Relaxed surfaces of Ga2As2ZnBeTe2 (P2)

Miller indices refer to the conventional cell with roughly a = 5.8 Å, b = 11.6 Å, c = 11.5 Å, beta = 90.1°. A slab's termination, or an adsorbate's site, needn't be the most stable one. Unless it was free, the lattice is the bulk crystal's, which may come from another functional.

A (011) slab (16 As, 8 Be, 16 Ga, 16 Te and 8 Zn atoms), relaxed in r2SCAN with the first 32 atoms held:
64
Lattice="5.7788 0 0 0.0702 16.332 0 0 0 28.8524" pbc="T T F"
Te 1.55 1.11 11.339
Be 2.781 3.235 11.301
As 1.509 5.105 11.299
As 1.428 9.198 11.349
Be 2.925 15.38 11.317
Ga 2.889 7.172 11.359
Ga 2.997 11.125 11.426
Te 1.532 13.366 11.369
Ga 5.779 5.332 13.188
Te 4.272 3.125 13.302
Ga 5.659 9.25 13.277
Te 4.317 15.316 13.331
As 4.27 7.22 13.426
Zn 0.094 1.019 13.496
As 4.287 11.25 13.495
Zn 5.814 13.128 13.557
Be 2.998 7.207 15.296
Te 1.591 9.237 15.338
Be 2.925 11.362 15.313
Te 1.507 5.206 15.395
As 1.562 13.179 15.434
As 1.417 0.971 15.504
Ga 2.889 2.903 15.604
Ga 2.852 15.247 15.571
Te 4.229 7.157 17.421
Zn 5.814 9.225 17.438
Te 4.258 11.324 17.437
Ga 0.19 13.385 17.435
Ga 5.779 0.991 17.505
As 4.362 2.992 17.536
Zn 5.685 5 17.499
As 4.421 15.314 17.498
Te 1.476 1.148 6.966
Te 1.502 13.331 6.981
As 1.327 5.13 7.127
As 1.3 9.167 7.134
Be 2.401 3.283 7.706
Be 2.532 15.415 7.679
Ga 2.499 7.131 7.789
Ga 2.603 11.067 7.832
Zn 0.03 1.109 9.159
Ga 0.125 5.291 9.24
Zn 5.788 13.194 9.198
Te 4.208 3.204 9.298
Ga 0.044 9.198 9.283
Te 4.281 15.353 9.278
As 4.37 7.213 9.365
As 4.415 11.206 9.394
As 1.474 0.97 19.491
Te 1.632 9.248 19.528
Be 2.892 11.371 19.529
As 1.614 13.227 19.452
Ga 2.993 15.284 19.542
Ga 3.021 2.894 19.617
Te 1.546 5.146 19.556
Be 2.956 7.176 19.571
Ga 5.553 13.492 20.948
Ga 5.397 1 21.05
Zn 5.405 9.214 21.112
Zn 5.311 4.884 21.182
Te 4.102 7.117 21.722
Te 4.165 11.402 21.659
As 4.262 15.342 21.687
As 4.15 2.901 21.778

A (011) slab (16 As, 8 Be, 16 Ga, 16 Te and 8 Zn atoms), relaxed in r2SCAN with the first 32 atoms held:
64
Lattice="5.7788 0 0 0.0702 16.332 0 0 0 28.6632" pbc="T T F"
Be 2.998 7.207 11.127
Be 2.925 11.362 11.144
Te 1.507 5.206 11.226
Te 1.591 9.237 11.169
As 1.417 0.971 11.335
As 1.562 13.179 11.266
Ga 2.889 2.903 11.435
Ga 2.852 15.247 11.403
Ga 5.779 0.991 13.336
Zn 5.685 5 13.33
Te 4.229 7.157 13.252
Zn 5.814 9.225 13.269
Te 4.258 11.324 13.268
Ga 0.19 13.385 13.267
As 4.421 15.314 13.329
As 4.362 2.992 13.367
As 1.428 0.986 15.346
Be 2.925 7.168 15.314
Te 1.62 9.23 15.336
Be 2.851 11.355 15.298
As 1.579 13.225 15.296
Ga 2.997 2.913 15.423
Te 1.532 5.154 15.367
Ga 2.96 15.292 15.356
Ga 0.07 13.452 17.185
Ga 5.659 1.038 17.274
Te 4.317 7.104 17.328
Te 4.342 11.245 17.299
As 4.34 15.34 17.423
As 4.287 3.038 17.492
Zn 0.164 9.139 17.493
Zn 0.035 4.916 17.554
Te 1.48 1.107 6.921
Te 1.468 13.351 6.938
As 1.387 5.104 6.97
As 1.302 9.208 6.998
Be 2.405 3.231 7.612
Be 2.565 15.383 7.61
Ga 2.464 7.16 7.687
Ga 2.607 11.118 7.757
Ga 5.793 5.301 8.944
Ga 5.676 9.244 9.042
Te 4.282 3.096 9.14
Zn 0.193 1.021 9.222
Te 4.343 15.326 9.18
As 4.311 7.213 9.29
Zn 0.115 13.166 9.286
As 4.357 11.274 9.375
Te 1.621 1.014 19.342
Be 2.968 3.112 19.353
As 1.64 4.963 19.397
Te 1.571 13.341 19.413
Be 3.119 15.319 19.357
As 1.528 9.12 19.485
Ga 2.871 7.061 19.606
Ga 2.99 11.071 19.66
Ga 5.59 5.225 20.872
Zn 5.434 0.992 20.987
Ga 5.436 9.136 20.989
Zn 5.343 13.075 21.075
Te 4.17 3.146 21.553
As 4.305 7.105 21.617
Te 4.115 15.276 21.6
As 4.237 11.082 21.728

A (10-2) slab (24 As, 12 Be, 24 Ga, 24 Te and 12 Zn atoms), relaxed in r2SCAN with the first 32 atoms held:
96
Lattice="11.5809 0 0 0 16.3654 0 0 0 24.6476" pbc="T T F"
As 0.081 2.018 11.202
Te 5.751 2.131 11.234
Be 4.218 12.266 11.196
Ga 10.292 12.278 11.21
Te 5.707 6.044 11.317
As 0.023 6.138 11.299
Ga 4.062 8.153 11.305
Ga 10.183 8.153 11.305
As 0.023 10.169 11.31
Te 5.707 10.263 11.292
Zn 4.298 16.336 11.305
Zn 10.374 16.336 11.305
Be 4.218 4.041 11.413
Ga 10.292 4.029 11.399
Te 5.751 14.176 11.375
As 0.081 14.289 11.407
As 2.89 4.064 13.244
Te 2.808 12.294 13.225
Ga 1.346 2.144 13.279
Zn 7.336 2.128 13.299
Ga 1.467 6.101 13.338
Ga 7.487 6.101 13.338
As 8.787 8.155 13.32
Te 8.663 12.321 13.335
Be 1.284 14.283 13.338
Be 7.198 14.283 13.338
Te 8.663 16.246 13.341
As 8.787 4.046 13.356
As 2.89 8.137 13.432
Ga 1.346 10.057 13.397
Zn 7.336 10.073 13.377
Te 2.808 16.272 13.451
Te 5.726 6.297 6.892
Te 5.723 14.34 6.931
As 0.188 6.193 7.04
Te 5.922 1.903 7.082
Te 5.803 10.135 7.086
As 0.22 10.219 7.1
As 0.189 14.245 7.113
As 0.383 2.029 7.158
Zn 10.765 4.049 7.597
Zn 4.674 4.078 7.644
Ga 10.772 0.057 7.658
Ga 10.614 8.184 7.726
Ga 10.594 12.219 7.724
Be 4.659 16.355 7.701
Be 4.558 8.15 7.793
Ga 4.488 12.269 7.797
Zn 7.236 6.209 9.068
Te 2.814 0.043 9.179
Te 8.627 0.057 9.236
Be 7.187 2.048 9.192
Be 1.241 2.056 9.237
Te 8.653 4.006 9.216
Ga 1.314 6.243 9.179
As 2.878 8.163 9.206
Ga 7.485 10.188 9.239
Zn 7.256 14.2 9.185
As 8.728 8.121 9.283
Ga 1.434 10.166 9.252
As 8.728 12.268 9.254
Ga 1.311 14.18 9.302
Te 2.8 4.02 9.402
As 2.819 12.222 9.455
As -0.001 14.256 15.203
As 11.543 2.02 15.3
As 11.521 6.064 15.29
Be 4.224 8.158 15.293
Ga 10.255 8.184 15.318
Te 5.75 14.386 15.347
Ga 4.078 4.032 15.379
Te 5.716 6.163 15.39
As 0.026 10.198 15.421
Te 5.728 1.933 15.458
Ga 10.109 4.03 15.45
Te 5.75 10.082 15.493
Zn 4.248 12.245 15.468
Zn 10.259 12.233 15.549
Be 4.198 16.309 15.532
Ga 10.244 16.278 15.538
Ga 1.827 1.938 16.849
Be 1.682 10.156 16.819
Ga 1.738 14.474 16.808
Ga 1.721 5.937 16.867
Zn 7.734 5.931 17.049
Be 7.626 10.17 16.971
Zn 7.741 14.412 17.029
Ga 7.921 1.971 17.063
Te 2.953 8.176 17.439
As 3.069 16.342 17.509
As 2.967 4.002 17.572
As 8.995 4.02 17.633
Te 8.847 8.212 17.588
Te 8.711 12.118 17.714
Te 2.755 12.165 17.652
As 9.031 16.32 17.66

A (120) slab (24 As, 12 Be, 24 Ga, 24 Te and 12 Zn atoms), relaxed in r2SCAN with the first 32 atoms held:
96
Lattice="11.5163 0 0 -0.0704 16.3613 0 0 0 24.8604" pbc="T T F"
Ga 11.481 6.957 11.22
Be 5.741 2.95 11.303
Te 9.996 9.18 11.322
Te 4.244 9.266 11.299
As 4.381 1.13 11.424
Ga 11.499 3.079 11.433
Te 4.252 4.964 11.443
Zn 5.723 7.124 11.387
Be 5.705 11.218 11.39
Te 4.314 13.233 11.446
As 10.086 1.019 11.453
As 9.99 5.056 11.467
As 10.022 13.376 11.477
Ga 11.446 15.372 11.454
Ga 11.463 11.422 11.595
Zn 5.688 15.507 11.589
Ga 2.825 1.05 13.295
Te 7.229 3.093 13.318
Be 8.681 5.091 13.311
As 1.491 3.118 13.409
Be 2.8 4.962 13.44
Te 1.45 7.063 13.443
Te 7.097 11.277 13.405
Ga 8.691 0.856 13.49
Te 7.202 7.04 13.529
Zn 2.787 9.354 13.455
As 1.389 11.308 13.549
Ga 8.628 13.472 13.513
As 1.36 15.375 13.462
Zn 8.659 9.196 13.613
Ga 2.783 13.344 13.64
As 7.065 15.346 13.574
Te 4.224 13.419 6.942
As 4.179 5.176 7.113
Te 10.02 13.352 7.056
Te 4.167 1 7.174
As 9.894 1.094 7.207
As 9.907 5.066 7.215
Te 4.008 9.019 7.186
As 9.748 9.057 7.197
Ga 10.956 11.006 7.749
Zn 5.256 11.194 7.707
Be 5.273 15.393 7.743
Zn 5.416 3.278 7.826
Be 5.174 6.986 7.764
Ga 11.129 3.083 7.857
Ga 11.062 7.107 7.871
Ga 11.187 15.623 7.927
Ga 2.839 5.12 9.089
Te 7.164 7.159 9.188
Be 8.623 9.15 9.173
Zn 2.882 13.468 9.205
As 1.485 7.188 9.342
Be 2.778 9.039 9.294
Te 7.078 15.364 9.294
Ga 8.681 1.195 9.39
As 1.439 3.093 9.422
Ga 8.671 4.919 9.363
Te 7.192 11.143 9.417
Te 1.471 11.179 9.375
Zn 8.702 13.299 9.43
Ga 2.88 1.084 9.494
As 7.116 3.049 9.5
As 1.435 15.392 9.502
Ga 0.082 2.849 15.39
Te 4.299 5.148 15.44
Te 10.049 5.075 15.38
Be 5.719 15.254 15.418
Te 4.316 0.895 15.537
As 10.053 0.971 15.523
Be 5.739 7.108 15.533
As 10.134 9.285 15.508
As 10.117 13.331 15.467
As 4.391 13.421 15.512
Zn 5.862 3.02 15.608
Te 4.379 9.158 15.557
Ga 0.015 11.321 15.595
Ga 0.014 15.4 15.584
Ga 0.001 7.284 15.744
Zn 5.76 11.441 15.776
Be 2.443 0.806 17.046
Be 8.413 0.975 16.98
Ga 8.318 13.185 17.038
Ga 2.495 13.433 17.003
Ga 8.321 9.434 17.066
Zn 8.208 5.052 17.179
Zn 2.371 5.256 17.165
Ga 2.285 9.263 17.172
Te 7.058 15.388 17.568
Te 1.351 2.891 17.706
Te 6.966 7.245 17.687
As 1.29 11.396 17.7
As 1.263 15.387 17.675
Te 7.21 2.836 17.891
As 1.171 7.225 17.852
As 7.114 11.314 17.872

A (102) slab (24 As, 12 Be, 24 Ga, 24 Te and 12 Zn atoms), relaxed in r2SCAN with the first 32 atoms held:
96
Lattice="11.5809 0 0 0 16.266 0 0 0 24.7063" pbc="T T F"
Te 2.808 5.986 11.248
Te 8.663 6.097 11.221
Ga 4.062 0 11.304
Ga 10.183 0 11.304
As 8.787 2.015 11.296
As 2.89 2.127 11.313
Be 4.218 3.958 11.284
Ga 10.292 3.972 11.272
Zn 4.298 8.133 11.304
Zn 10.374 8.133 11.304
Be 4.218 12.308 11.325
Ga 10.292 12.294 11.337
As 2.89 14.139 11.296
As 8.787 14.251 11.313
Te 8.663 10.169 11.387
Te 2.808 10.28 11.361
Te 5.751 12.136 13.236
Ga 1.346 14.18 13.215
Zn 7.336 14.201 13.231
As 0.023 0.002 13.32
Te 5.707 4.061 13.286
As 0.081 12.104 13.348
Te 5.707 0.02 13.414
Ga 1.467 2.041 13.35
Ga 7.487 2.041 13.35
As 0.023 4.079 13.381
As 0.081 8.243 13.352
Be 1.284 10.174 13.35
Be 7.198 10.174 13.35
Zn 7.336 6.146 13.469
Ga 1.346 6.167 13.485
Te 5.751 8.212 13.464
Te 8.665 1.93 6.901
As 8.704 10.189 6.914
Te 2.752 1.844 7.03
As 2.772 10.073 7.04
Te 8.51 6.15 7.111
Te 2.633 6.254 7.085
As 8.579 14.16 7.069
As 2.665 14.297 7.059
Zn 3.88 4.099 7.625
Ga 3.676 12.204 7.581
Zn 9.909 4.054 7.742
Be 3.838 8.251 7.696
Ga 9.807 12.151 7.714
Be 3.831 16.043 7.668
Ga 9.897 8.309 7.785
Ga 9.885 16.06 7.75
Ga 1.398 10.104 9.049
Zn 7.431 10.133 9.014
Te 5.772 8.077 9.12
Be 1.317 6.096 9.175
Be 7.204 6.103 9.192
Ga 1.512 14.207 9.221
Te 5.722 16.252 9.174
Ga 1.399 2.092 9.33
Zn 7.424 2.059 9.27
As 0.119 4.165 9.281
As 0.131 8.024 9.294
As 0.054 12.184 9.278
Te 5.724 12.178 9.319
Ga 7.461 14.193 9.257
As 0.086 16.255 9.348
Te 5.789 4.115 9.355
Te 2.849 10.086 15.333
Te 8.707 10.214 15.284
As 2.911 1.943 15.378
As 8.811 2.05 15.381
As 8.857 6.079 15.352
As 2.935 6.2 15.388
Be 4.229 8.054 15.423
Ga 10.321 8.083 15.392
Be 4.223 0.117 15.474
Ga 10.308 0.091 15.455
Ga 10.247 4.035 15.461
Ga 4.084 4.057 15.452
Zn 4.377 12.236 15.514
Zn 10.509 12.271 15.502
Te 8.658 14.249 15.502
Te 2.822 14.36 15.451
Zn 6.993 1.948 16.886
Ga 1.037 1.969 16.943
Ga 1.053 6.127 16.944
Ga 7.036 6.141 16.86
Zn 6.85 10.239 17.02
Be 0.935 14.265 17.005
Be 6.794 14.292 16.984
Ga 0.875 10.296 17.115
Te 5.547 16.226 17.541
Te 5.681 4.077 17.65
As 11.499 4.055 17.586
Te 5.525 8.093 17.584
As 11.383 8.133 17.615
As 11.488 16.2 17.561
As 11.533 12.391 17.71
Te 5.707 12.361 17.805

A (10-2) slab (48 As, 24 Be, 48 Ga, 48 Te and 24 Zn atoms), relaxed in r2SCAN:
192
Lattice="16.3654 0 0 0 23.1617 0 0 0 26.6859" pbc="T T F"
As 0.013 2.527 6.987
As 12.253 2.57 7.039
Te 4.207 2.898 6.951
Te 4.163 8.929 6.963
Te 8.107 2.762 7.063
As 16.328 8.53 7.13
As 12.294 8.649 7.1
Te 8.136 8.7 7.185
Ga 14.336 3.512 7.57
Zn 1.908 3.78 7.639
Zn 10.368 3.829 7.621
Be 6.16 3.937 7.673
Ga 14.363 9.73 7.784
Ga 1.839 9.825 7.804
Be 6.178 9.948 7.822
Ga 10.369 9.876 7.785
Te 6.31 17.638 8.856
Te 14.328 17.658 8.945
Zn 4.051 1.036 8.963
Ga 0.028 1.057 9.003
As 6.183 23.001 9
Te 6.244 5.882 9.116
Zn 4.063 7.307 9.102
Be 16.331 7.382 9.136
Te 1.9 17.418 9.056
Te 10.158 17.558 9.125
As 10.249 22.983 9.078
As 14.236 23.008 9.113
Ga 12.239 1.269 9.169
Te 14.369 5.882 9.172
As 6.163 11.624 9.205
As 2.035 22.907 9.182
Ga 8.201 1.146 9.26
Te 1.905 5.871 9.28
Te 10.145 5.9 9.28
Be 8.17 7.376 9.337
Ga 12.282 7.478 9.302
As 2.054 11.554 9.439
As 10.23 11.647 9.399
As 14.263 11.614 9.359
Zn 4.111 12.746 9.646
Zn 4.08 18.682 9.638
Be 0.001 18.706 9.718
Ga 0.009 12.713 9.762
Ga 8.144 12.831 9.778
Ga 12.254 12.886 9.776
Be 8.149 18.796 9.833
Ga 12.28 18.911 9.899
Zn 6.24 16.153 11.014
Zn 14.169 16.141 11.144
Be 2.058 16.167 11.14
Ga 6.244 21.979 11.122
As 8.155 2.839 11.216
As 12.268 2.831 11.206
Te 0.064 2.982 11.219
Te 3.98 2.955 11.155
Zn 6.22 4.269 11.236
As 8.167 8.743 11.178
Te 0.031 8.805 11.213
Ga 10.2 15.888 11.237
Te 0.045 20.504 11.234
Ga 10.184 21.896 11.216
Be 2.058 22.052 11.185
Be 2.018 4.421 11.314
Te 4.032 8.815 11.313
Te 0.033 14.727 11.32
Te 4.03 14.714 11.253
As 8.177 20.428 11.291
Ga 14.174 22.054 11.288
Ga 10.216 4.101 11.362
Zn 14.191 4.292 11.352
As 12.236 8.702 11.425
Be 2.033 10.321 11.411
Ga 6.257 10.296 11.366
As 8.126 14.617 11.353
As 12.28 14.611 11.385
Te 4.023 20.489 11.445
Ga 10.208 10.115 11.508
Ga 14.157 10.23 11.562
As 12.229 20.503 11.619
As 2.016 0.051 13.175
Zn 16.321 1.347 13.232
Ga 12.283 1.438 13.207
As 2.025 11.626 13.218
Te 2.141 17.469 13.226
As 6.138 0.104 13.291
As 10.169 0.12 13.338
Ga 4.028 1.424 13.286
Ga 8.157 1.541 13.27
Te 2.138 5.914 13.286
Te 6.051 5.946 13.319
Be 12.253 7.423 13.299
Ga 8.152 7.603 13.336
As 6.138 11.7 13.348
Te 6.061 17.533 13.307
Zn 16.346 18.933 13.295
Be 12.255 19.027 13.318
Ga 8.155 19.184 13.35
Te 10.246 5.952 13.379
Be 4.052 7.447 13.368
Zn 16.326 7.352 13.391
As 10.169 11.685 13.395
Ga 12.279 13.005 13.399
Ga 8.15 13.121 13.416
Te 10.256 17.526 13.367
Te 14.169 17.495 13.4
Be 4.054 19.004 13.387
As 14.282 0.045 13.468
Te 14.166 5.888 13.46
As 14.291 11.632 13.511
Zn 16.352 12.927 13.454
Ga 4.024 13.019 13.479
As 4.078 8.922 15.067
Ga 2.15 21.811 15.124
Te 12.284 8.908 15.241
Ga 6.099 21.696 15.178
As 4.027 3.03 15.3
As 8.181 3.036 15.333
Ga 6.091 15.682 15.324
Zn 2.116 15.873 15.334
As 4.071 20.283 15.261
Ga 10.05 21.877 15.32
Be 14.274 21.901 15.275
Te 12.277 3.133 15.432
Te 16.274 3.146 15.366
Ga 6.107 4.307 15.449
As 8.13 8.847 15.395
Ga 2.133 10.473 15.398
Zn 10.087 15.85 15.45
Be 14.289 16.002 15.372
Te 12.275 20.396 15.373
Zn 2.138 4.56 15.542
Be 14.249 4.586 15.546
Te 16.262 8.923 15.452
Ga 6.123 10.315 15.47
Be 14.249 10.471 15.501
As 4.039 14.412 15.48
As 8.152 14.419 15.47
Te 12.327 14.536 15.531
Te 16.243 14.563 15.467
As 8.14 20.323 15.508
Te 16.276 20.386 15.473
Ga 10.063 10.398 15.564
Zn 10.067 4.572 15.672
Ga 4.027 7.33 16.787
Ga 16.298 1.132 16.924
Ga 4.053 1.306 16.91
Ga 8.163 1.251 16.908
Be 8.158 7.215 16.853
Zn 12.196 1.166 17.04
Zn 12.227 7.101 17.048
Be 16.306 7.126 16.968
As 14.253 23.135 17.247
As 2.044 0.033 17.327
As 6.077 0.066 17.287
Be 8.137 18.957 17.348
Ga 8.106 12.727 17.426
Te 6.162 17.48 17.406
Te 14.402 17.452 17.406
Ga 4.025 19.059 17.384
As 10.144 0.043 17.481
As 14.272 11.326 17.504
Ga 4.068 12.85 17.517
Te 1.938 17.462 17.514
Be 16.341 18.963 17.55
Te 14.407 5.837 17.63
Te 6.149 5.977 17.561
As 2.071 11.428 17.573
As 6.058 11.402 17.608
Te 10.063 17.463 17.57
Zn 12.244 18.888 17.584
Te 1.979 6.077 17.74
As 10.124 11.42 17.686
Zn 12.256 12.617 17.723
Ga 16.279 12.638 17.682
Te 9.997 6.057 17.83
Ga 1.944 21.311 18.902
Ga 14.468 21.406 18.882
Ga 5.938 21.457 18.901
Be 10.129 21.529 18.864
Zn 14.399 15.361 19.047
Be 10.147 15.518 19.013
Ga 1.971 15.093 19.116
Zn 5.939 15.41 19.065
Te 8.171 20.281 19.501
As 4.054 14.151 19.647
Te 8.2 14.343 19.623
As 16.344 20.111 19.556
As 4.013 20.23 19.586
As 16.294 14.108 19.699
Te 12.1 14.479 19.735
Te 12.144 20.51 19.723

A (102) slab (48 As, 24 Be, 48 Ga, 48 Te and 24 Zn atoms), relaxed in r2SCAN:
192
Lattice="16.266 0 0 0 23.1617 0 0 0 26.7001" pbc="T T F"
Te 1.918 2.805 6.901
As 10.188 2.789 6.907
Te 1.823 8.745 6.998
As 10.066 8.745 7.025
Te 6.257 8.863 7.01
Te 6.136 2.974 7.086
As 14.165 2.951 7.139
As 14.319 8.879 7.06
Zn 4.083 7.707 7.589
Ga 12.211 7.974 7.555
Ga 12.157 1.768 7.742
Be 8.247 7.729 7.671
Be 16.042 7.726 7.662
Zn 4.038 1.638 7.785
Ga 8.294 1.67 7.79
Ga 16.056 1.664 7.801
Te 7.997 17.338 8.817
Ga 10.09 10.404 8.875
As 8.019 11.629 8.912
Zn 10.165 4.171 8.975
Be 6.133 10.433 8.972
As -0.001 11.648 9.03
As 4.133 11.56 8.957
As 12.22 11.696 8.97
Te 8.076 5.744 9.09
Te 16.249 17.361 9.064
Te 4.097 17.53 9.116
Te 12.248 17.518 9.123
Be 6.097 4.348 9.16
Te 16.243 5.801 9.186
Ga 14.225 10.238 9.156
Ga 2.049 10.323 9.228
Ga 14.18 4.124 9.339
Zn 2.041 4.152 9.258
Te 4.112 5.728 9.309
Te 12.185 5.826 9.326
As 4.145 23.022 9.344
As 7.986 22.959 9.251
As 0.006 23.018 9.396
As 12.21 23.126 9.366
Zn 10.093 16.164 9.682
Be 6.043 16.269 9.654
Ga 10.107 21.999 9.7
Zn 2.138 16.043 9.818
Ga 14.206 21.825 9.847
Ga 2.118 21.853 9.814
Be 6.048 22.003 9.751
Ga 14.183 15.971 9.869
Ga 3.986 12.729 11.019
Te 5.981 8.686 11.094
Zn 8.123 12.554 11.053
Ga 0.031 12.801 11.115
Te 6.094 14.401 11.108
Zn 8.091 18.598 11.109
Te 6.087 2.849 11.169
As 2.133 8.639 11.177
As 14.134 8.628 11.199
Ga 12.245 12.649 11.161
Be 3.949 18.804 11.196
As 2.002 2.746 11.266
Te 10.169 2.867 11.336
Zn 8.166 7.247 11.277
Be 3.953 7.304 11.252
Ga 0.001 7.498 11.316
Te 10.295 8.736 11.269
As 2.029 14.23 11.321
Be 12.303 18.764 11.27
Ga 0.017 18.888 11.263
Te 5.993 20.21 11.282
Zn 8.125 1.162 11.438
As 14.275 2.758 11.383
Be 12.292 7.317 11.373
As 14.241 14.165 11.381
Te 10.15 14.348 11.446
As 2.111 20.117 11.429
Te 10.25 20.15 11.446
Ga 3.952 1.255 11.452
Ga 0.006 1.357 11.527
As 14.151 20.08 11.453
Ga 12.31 1.306 11.605
Ga 14.171 10.11 13.112
Ga 2.055 10.03 13.191
Be 10.191 10.192 13.207
As 8.236 11.382 13.223
As 0.002 11.456 13.234
As 4.087 11.471 13.238
Zn 14.191 15.716 13.239
Te 12.143 5.739 13.297
Te 4.06 5.772 13.255
Ga 6.152 10.116 13.282
As 12.109 11.391 13.296
Ga 2.063 15.59 13.33
Zn 6.131 15.74 13.336
Be 10.173 15.87 13.341
Te 12.137 17.322 13.256
Te 4.054 17.39 13.257
Ga 2.018 4.009 13.37
Zn 14.216 4.159 13.364
Be 10.174 4.289 13.359
Te 8.211 5.741 13.444
Te 0.027 5.809 13.443
Te 8.204 17.32 13.403
Te 0.021 17.353 13.445
Ga 14.195 21.696 13.418
As 8.238 22.972 13.404
Zn 6.156 4.135 13.461
Ga 2.026 21.611 13.51
Be 10.156 21.773 13.493
As 4.079 23.037 13.466
As 12.111 22.962 13.477
As 16.26 23.052 13.462
Ga 6.176 21.691 13.588
Ga 8.037 12.887 15.095
As 6.196 8.499 15.247
Ga 0.129 12.836 15.248
Ga 4.075 12.938 15.173
As 6.106 2.584 15.32
Te 10.197 2.768 15.254
As 1.97 8.536 15.271
Te 10.097 8.569 15.254
Zn 12.223 12.743 15.262
As 6.072 14.339 15.317
Be 8.056 18.898 15.327
As 2.052 2.65 15.379
Be 8.044 7.183 15.43
Ga 4.064 7.307 15.437
Te 14.354 8.63 15.418
As 2.079 14.327 15.434
Te 10.178 14.448 15.364
Zn 12.181 18.828 15.423
Be 0.128 18.885 15.448
Ga 4.08 19.079 15.384
Te 10.052 20.317 15.431
Ga 8.102 1.069 15.539
Be 0.132 7.223 15.504
Te 14.26 14.429 15.531
As 1.948 20.22 15.523
As 6.214 20.209 15.501
Zn 12.225 0.973 15.648
Ga 4.05 1.22 15.585
Te 14.253 2.821 15.592
Zn 12.257 7.017 15.591
Te 14.366 20.267 15.606
Ga 0.096 1.148 15.682
Ga 6.164 4.39 16.831
Zn 1.943 4.462 16.882
Ga 6.141 10.244 16.853
Ga 1.963 10.272 16.886
Be 14.3 10.422 16.949
Zn 10.254 4.583 17.018
Be 14.305 4.688 17.046
Ga 10.24 10.418 17
As 4.076 11.437 17.304
As 8.138 11.545 17.334
As 12.361 11.378 17.449
As 16.202 11.442 17.356
Zn 2.041 15.733 17.442
Ga 6.167 15.704 17.361
Te 16.235 17.308 17.391
Te 8.162 17.407 17.374
Be 14.25 15.929 17.54
Te 4.105 17.382 17.514
Ga 6.122 21.819 17.544
Ga 2.032 21.904 17.472
Te 4.098 5.78 17.636
Te 8.099 5.937 17.577
Te 16.25 5.949 17.584
Te 12.271 17.325 17.61
As 4.082 0.067 17.67
As 8.127 0.115 17.73
Zn 10.182 15.752 17.725
Be 14.214 22.014 17.728
As 16.215 23.14 17.743
As 12.328 0.048 17.788
Ga 10.258 21.985 17.825
Te 12.35 5.757 17.883
Zn 0.044 13.219 18.915
Ga 4.291 13.245 18.899
Ga 12.054 13.251 18.91
Ga 8.19 13.348 18.958
Be 4.305 19.307 19.038
Be 12.1 19.31 19.029
Zn 16.264 19.288 19.111
Ga 8.136 19.555 19.145
As 6.182 14.532 19.561
Te 14.211 14.555 19.614
As 6.028 20.46 19.64
Te 2.258 20.326 19.703
As 10.281 20.326 19.675
Te 14.09 20.444 19.69
Te 2.163 14.386 19.799
As 10.159 14.369 19.793
